Relaxed surfaces of Ag3As2O6 (P63/mcm)

Miller indices refer to the conventional cell with roughly a = 4.9 Å, c = 12.9 Å. A slab's termination, or an adsorbate's site, needn't be the most stable one. Unless it was free, the lattice is the bulk crystal's, which may come from another functional.

A (11-21) slab (30 Ag, 20 As and 60 O atoms), relaxed in r2SCAN:
110
Lattice="8.5856 0 0 4.2928 13.3005 0 0 0 26.5751" pbc="T T F"
O 5.984 1.211 7.798
O 12.294 12.39 7.75
As 3.107 7.516 7.859
O 2.686 1.905 8.009
As 1.688 0.54 8.233
Ag 5.865 3.266 8.211
O 8.612 1.424 8.426
Ag 8.657 3.548 8.38
Ag 2.944 3.884 8.388
Ag 4.04 10.47 8.427
O 5.937 5.315 8.471
O 6.946 7.705 8.464
As 7.108 0.254 8.581
O 2.724 5.939 8.72
O 10.093 7.951 8.655
Ag 9.786 10.112 8.713
O 8.625 5.613 8.847
Ag 7.004 9.724 8.758
O 4.105 8.444 8.925
O 7.161 11.741 9.193
O 10.201 12.148 9.246
As 6.945 6.311 9.433
As 9.891 6.457 9.853
O 1.747 0.478 10.134
O 7.033 0.587 10.373
Ag 4.301 2.609 10.562
O 4.306 0.41 10.655
Ag 1.469 2.675 10.702
Ag 7.177 2.751 10.741
O 8.519 7.175 10.692
O 5.84 6.94 10.827
As 7.158 12.471 10.772
O 1.618 4.947 10.919
O 6.972 4.863 10.93
O 2.592 7.104 11.038
Ag 5.648 9.1 11.034
Ag 11.445 9.293 10.98
As 10.011 12.605 10.965
Ag 8.558 9.276 11.131
O 4.275 4.738 11.257
O 8.637 11.438 11.354
O 5.889 11.257 11.506
O 11.255 11.381 11.593
As 5.76 5.57 12.043
As 2.868 5.616 12.102
O 6.901 13.116 12.556
O 10.239 13.207 12.7
O 4.314 6.416 12.93
O 4.297 13.059 12.989
Ag 2.878 1.969 13.086
Ag 8.617 1.965 13.098
Ag 5.727 2.05 13.112
O 2.622 4.185 13.243
As 5.722 11.892 13.221
O 5.937 4.195 13.315
O 6.941 6.335 13.26
O 10.257 6.344 13.332
As 11.449 11.938 13.355
Ag 7.151 8.479 13.463
Ag 4.261 8.564 13.477
Ag 10.001 8.561 13.489
O 8.564 4.114 13.646
O 4.289 10.771 13.586
O 6.932 10.623 13.875
O 10.27 10.714 14.019
As 10.011 4.913 14.473
As 7.119 4.959 14.532
O 5.916 12.449 14.983
O 11.283 12.573 15.07
O 8.534 12.393 15.221
O 8.603 5.791 15.318
Ag 4.32 1.253 15.444
Ag 7.231 1.429 15.541
O 1.701 3.425 15.538
Ag 1.434 1.236 15.595
O 5.906 5.667 15.645
As 7.16 11.225 15.61
O 7.038 3.589 15.748
O 2.675 5.583 15.656
Ag 5.701 7.779 15.834
As 10.013 11.359 15.803
O 4.359 3.355 15.883
Ag 2.823 7.855 15.873
O 8.572 10.119 15.92
Ag 8.577 7.921 16.013
O 5.846 9.942 16.202
O 11.131 10.052 16.441
As 2.987 4.073 16.722
As 5.934 4.218 17.142
O 6.97 11.682 17.329
O 10.01 12.089 17.382
O 8.774 2.086 17.651
O 4.254 4.917 17.728
Ag 5.875 0.806 17.817
Ag 3.092 0.418 17.862
O 2.785 2.578 17.92
O 1.569 4.591 17.855
As 5.77 10.276 17.994
Ag 0.253 0.06 18.148
O 5.933 2.825 18.111
O 6.941 5.215 18.105
O 4.266 9.105 18.149
Ag 9.934 6.646 18.188
Ag 4.222 6.982 18.195
As 11.191 9.99 18.342
Ag 7.013 7.263 18.364
O 10.192 8.624 18.567
As 1.186 3.014 18.717
O 6.895 9.318 18.777
O 4.877 11.44 18.825

A (11-21) slab (30 Ag, 20 As and 60 O atoms), relaxed in r2SCAN with the first 44 atoms held:
110
Lattice="8.5856 0 0 4.2928 13.3005 0 0 0 26.8585" pbc="T T F"
O 4.293 6.403 11.153
O 4.293 13.037 11.237
Ag 2.876 1.977 11.417
Ag 5.71 1.977 11.417
Ag 8.586 1.981 11.393
O 6.939 6.333 11.521
O 10.232 6.333 11.521
As 5.724 11.915 11.612
As 11.447 11.915 11.612
O 2.646 4.196 11.703
O 5.94 4.196 11.703
Ag 4.293 8.548 11.831
Ag 7.169 8.553 11.807
Ag 10.002 8.553 11.807
O 4.293 10.793 11.986
O 8.586 4.127 12.07
O 6.939 10.723 12.353
O 10.232 10.723 12.353
As 7.155 5.034 12.829
As 10.016 5.034 12.829
O 5.94 12.645 13.305
O 11.232 12.645 13.305
O 8.586 5.941 13.588
O 8.586 12.575 13.672
Ag 4.293 1.519 13.828
Ag 1.417 1.515 13.852
Ag 7.169 1.515 13.852
O 2.646 5.871 13.956
O 5.94 5.871 13.956
As 7.155 11.453 14.047
As 10.016 11.453 14.047
O 1.647 3.735 14.138
O 6.939 3.735 14.138
Ag 2.876 8.091 14.242
Ag 5.71 8.091 14.242
Ag 8.586 8.087 14.266
O 8.586 10.331 14.421
O 4.293 3.665 14.505
O 5.94 10.261 14.788
O 11.232 10.261 14.788
As 2.862 4.572 15.264
As 5.724 4.572 15.264
O 6.939 12.183 15.74
O 10.232 12.183 15.74
O 8.614 4.859 7.3
As 7.149 5.876 7.806
As 9.955 6.005 7.786
O 6.829 0.257 8.351
O 8.536 7.02 8.406
O 1.523 0.874 8.544
O 9.097 11.327 8.602
Ag 7.142 2.358 8.837
O 4.262 0.507 8.984
Ag 4.301 2.629 9.042
Ag 1.409 2.826 8.965
Ag 8.669 9.221 9.028
As 6.868 12.889 8.951
O 6.868 4.666 9.204
O 1.651 4.876 9.239
O 5.956 6.927 9.19
O 2.654 7.053 9.231
As 10.02 12.618 9.196
O 4.269 4.718 9.535
Ag 5.798 9.053 9.497
Ag 11.446 9.171 9.467
O 11.286 11.27 9.941
O 5.863 11.08 10.01
As 5.731 5.568 10.355
As 2.859 5.654 10.355
O 6.863 13.144 10.858
O 10.152 13.095 10.957
O 4.293 5.489 16.014
O 4.293 12.108 16.229
Ag 2.882 1.047 16.295
Ag 5.706 1.047 16.294
Ag 8.587 1.029 16.362
O 6.985 5.293 16.352
O 10.187 5.293 16.353
O 2.716 3.215 16.508
O 5.87 3.215 16.507
As 5.734 10.946 16.481
As 11.437 10.947 16.482
Ag 7.141 7.389 16.617
Ag 10.029 7.39 16.617
Ag 4.293 7.573 16.78
O 4.293 9.818 16.833
O 8.585 3.103 16.888
O 6.966 9.601 17.011
O 10.205 9.603 17.012
As 1.505 3.84 17.844
As 7.081 3.841 17.844
O 6.09 11.46 18.227
O 11.082 11.462 18.228
Ag 1.597 0.322 18.661
Ag 6.989 0.323 18.661
O 8.585 4.563 18.698
As 7.168 9.942 18.741
As 10.003 9.943 18.742
O 1.878 2.398 18.794
O 6.706 2.399 18.794
O 2.617 4.841 18.777
O 5.967 4.842 18.776
O 8.586 8.723 18.819
Ag 4.292 3.12 18.898
Ag 8.586 6.62 19.034
O 8.585 11.048 19.085
Ag 2.778 6.93 19.156
Ag 5.809 6.93 19.157
O 6.103 9.081 19.69
O 11.069 9.081 19.69

A (10-14) slab (24 Ag, 16 As and 48 O atoms), relaxed in r2SCAN:
88
Lattice="4.9569 0 0 0 21.578 0 0 0 23.9322" pbc="T T F"
O 0.455 2.235 6.381
O 4.502 13.024 6.381
Ag 1.548 4.027 7.111
Ag 3.408 14.816 7.111
Ag 4.039 5.424 7.356
Ag 0.918 16.213 7.356
O 0.704 10.658 7.47
O 4.253 21.447 7.47
As 4.545 1.577 7.606
As 0.412 12.366 7.606
O 3.194 2.44 8.101
O 1.763 13.229 8.101
Ag 1.515 6.331 8.379
O 3.499 9.429 8.43
Ag 3.442 17.12 8.379
O 1.458 20.218 8.43
O 1.031 8.58 9.031
O 3.926 19.369 9.031
O 0.515 1.187 9.089
As 0.059 10.085 9.086
O 4.442 11.976 9.089
As 4.898 20.874 9.086
Ag 3.177 4.019 9.618
Ag 1.78 14.808 9.618
As 2.552 9.055 9.925
As 2.405 19.844 9.925
O 3.082 7.324 9.961
O 1.594 10.648 10.035
O 1.874 18.113 9.961
O 3.363 21.437 10.035
Ag 0.721 2.668 10.597
Ag 4.235 13.457 10.597
O 4.092 9.816 10.691
O 0.865 20.605 10.691
O 0.959 6.026 10.826
O 3.998 16.815 10.826
O 3.423 5.197 11.422
O 1.534 15.986 11.422
Ag 3.22 1.413 11.479
Ag 1.737 12.202 11.479
As 2.46 6.764 11.596
O 1.905 8.546 11.614
As 2.497 17.553 11.596
O 3.052 19.335 11.614
O 0.573 3.865 12.318
As 0.018 5.648 12.336
O 4.384 14.654 12.318
As 4.939 16.437 12.336
Ag 0.742 0.209 12.454
O 4.012 7.214 12.51
Ag 4.215 10.998 12.454
O 0.945 18.003 12.51
O 1.52 6.386 13.107
O 3.437 17.175 13.107
O 3.343 2.595 13.241
O 1.614 13.384 13.241
Ag 1.757 9.744 13.335
Ag 3.2 20.532 13.335
O 0.884 1.763 13.897
O 4.072 12.552 13.897
As 4.884 3.356 14.008
O 4.353 5.087 13.971
As 0.073 14.145 14.008
O 0.604 15.876 13.971
Ag 4.258 8.393 14.314
Ag 0.699 19.182 14.314
O 2.993 0.435 14.843
As 2.419 2.326 14.846
O 1.964 11.224 14.843
As 2.537 13.115 14.846
O 1.447 3.831 14.902
O 3.51 14.62 14.902
O 3.936 2.983 15.503
O 1.02 13.772 15.503
Ag 0.963 6.08 15.553
Ag 3.993 16.869 15.553
O 4.241 9.971 15.831
O 0.716 20.76 15.831
As 2.066 0.045 16.326
As 2.89 10.834 16.326
O 1.775 1.753 16.462
O 3.182 12.542 16.462
Ag 3.396 6.987 16.576
Ag 1.561 17.776 16.576
Ag 0.93 8.385 16.821
Ag 4.027 19.174 16.821
O 2.023 10.176 17.552
O 2.934 20.965 17.552
